Relaxed structures: GaAs0.375Sb0.625/Al0.8125Ga0.1875As0.4375Sb0.5625 on InP(001)

Each layer is strained to the substrate's lattice, and an alloy is one quasirandom cell.

A superlattice of the two layers (Al20As22Ga28Sb26), relaxed in r2SCAN:
96
Lattice="8.3226 0 0 0 8.3226 0 0 0 35.8907" pbc="T T T"
Ga 4.038 0.017 0.802
Ga 4.066 4.142 0.766
Ga 0.104 4.26 0.756
Ga 0.124 8.228 0.785
As 2.09 4.171 2.248
Sb 6.239 4.171 2.24
Sb 6.237 8.316 2.24
As 2.085 8.311 2.29
Ga 2.072 2.087 3.684
Ga 2.151 6.233 3.663
Ga 6.26 2.081 3.811
Ga 6.138 6.244 3.8
As 4.142 2.084 5.126
As 0.026 2.084 5.162
Sb 0.014 6.239 5.222
As 4.118 6.239 5.174
Ga 4.144 0.013 6.538
Ga 4.146 4.149 6.541
Ga 0.009 0.126 6.66
Ga 0.007 4.035 6.664
Sb 2.115 0.046 8.187
Sb 6.202 0.042 8.192
Sb 2.115 4.117 8.187
Sb 6.202 4.12 8.192
Ga 2.082 6.242 9.69
Ga 6.244 6.241 9.739
Ga 2.189 2.082 9.817
Ga 6.124 2.083 9.855
Sb 0.024 2.084 11.314
As 4.127 2.084 11.313
Sb 0.034 6.24 11.312
Sb 4.134 6.24 11.298
Ga 4.087 0.107 12.78
Ga 4.076 4.056 12.794
Ga 0.097 0.006 12.899
Ga 0.107 4.156 12.911
As 2.133 0.038 14.289
Sb 6.211 0.039 14.339
As 2.132 4.126 14.326
Sb 6.211 4.122 14.338
Ga 2.184 6.265 15.646
Ga 2.109 2.059 15.773
Ga 6.102 6.24 15.842
Ga 6.235 2.083 15.972
As 0.062 2.06 17.248
Sb 0.039 6.255 17.184
As 4.085 6.261 17.24
As 4.114 2.07 17.293
Al 4.043 4.187 18.612
Al 0.03 0.083 18.724
Al 0.118 4.07 18.658
Al 4.129 8.306 18.677
As 2.089 4.173 20.121
Sb 6.234 4.171 20.114
As 2.087 8.321 20.108
As 6.235 8.314 20.06
Al 2.109 2.08 21.462
Al 2.005 6.256 21.518
Al 6.209 1.947 21.552
Ga 6.318 6.36 21.61
As 0.039 6.298 23.034
Sb 0.028 2.052 23.06
Sb 4.136 6.287 23.107
Sb 4.127 2.037 23.153
Al 0.004 4.287 24.477
Al 0.102 8.225 24.604
Al 4.174 4.177 24.677
Al 4.031 8.307 24.801
Sb 2.017 4.181 26.183
Sb 6.322 4.18 26.193
As 1.996 8.302 26.193
Sb 6.295 8.304 26.188
Al 1.957 1.964 27.676
Ga 1.983 6.343 27.695
Al 6.382 2.074 27.788
Ga 6.351 6.247 27.795
As 0.044 2.04 29.242
Sb 4.138 2.041 29.222
As 0.037 6.275 29.223
Sb 4.136 6.278 29.213
Al 0.098 4.17 30.558
Al 0.004 8.307 30.675
Al 4.03 4.176 30.763
Al 4.174 8.302 30.879
As 1.996 4.188 32.136
Sb 6.292 4.183 32.148
As 2.022 8.297 32.134
As 6.312 8.284 32.181
Al 2.028 2.077 33.453
Al 6.285 1.971 33.607
Al 1.963 6.25 33.563
Ga 6.371 6.316 33.722
Sb 4.1 2.062 35.071
Sb 4.118 6.258 35.114
Sb 0.058 2.067 35.179
As 0.074 6.262 35.162
